Relaxed structures from a DFT study of gaseous CF3CH2; name: 2,2,2-trifluoroethyl radical

They can include metastable forms and fragments. An ion may have rearranged or come apart. Learned potentials proposed many of the starting structures.

The neutral form of the molecule with SMILES [CH2]C(F)(F)F (2 C, 3 F and 2 H atoms, doublet), relaxed in ωB97X-D3(BJ):
7
pbc="F F F"
C 0.909 -0.064 -0.059
C -0.567 0.044 0.003
F -1.17 -0.936 -0.697
F -1.003 1.222 -0.484
F -1.029 -0.045 1.273
H 1.358 -1.042 -0.151
H 1.503 0.821 0.115

The cation of the molecule with SMILES [CH2]C(F)(F)F (2 C, 3 F and 2 H atoms, charge +1, singlet), relaxed in ωB97X-D3(BJ):
7
pbc="F F F"
C 0.508 -0.018 0.435
C -0.603 0.04 -0.553
F -1.699 -0.511 -0.364
F -0.477 0.657 -1.63
F 0.137 -0.742 1.5
H 1.379 -0.45 -0.087
H 0.756 1.024 0.698

The anion of the molecule with SMILES [CH2]C(F)(F)F (2 C, 3 F and 2 H atoms, charge -1, singlet), relaxed in ωB97X-D3(BJ):
7
pbc="F F F"
C 0.969 -0.025 -0.11
C -0.453 -0.066 -0.136
F -0.994 -1.328 -0.281
F -1.038 0.71 -1.117
F -1.206 0.394 1.027
H 1.379 -0.683 0.657
H 1.343 0.998 -0.041

The neutral form of the molecule with SMILES [CH]C(F)(F)F (2 C, 3 F and 1 H atoms, triplet), relaxed in ωB97X-D3(BJ):
6
pbc="F F F"
C 1.039 -0.321 -0.259
C -0.388 -0.029 -0.028
F -0.695 1.243 -0.361
F -1.176 -0.839 -0.749
F -0.724 -0.182 1.271
H 1.945 0.127 0.126

The anion of the molecule with SMILES [CH]C(F)(F)F (2 C, 3 F and 1 H atoms, charge -1, doublet), relaxed in ωB97X-D3(BJ):
6
pbc="F F F"
C 1.073 -0.556 -0.281
C -0.273 -0.047 -0.084
F -0.481 1.292 -0.451
F -1.26 -0.708 -0.782
F -0.753 -0.079 1.234
H 1.693 0.097 0.364
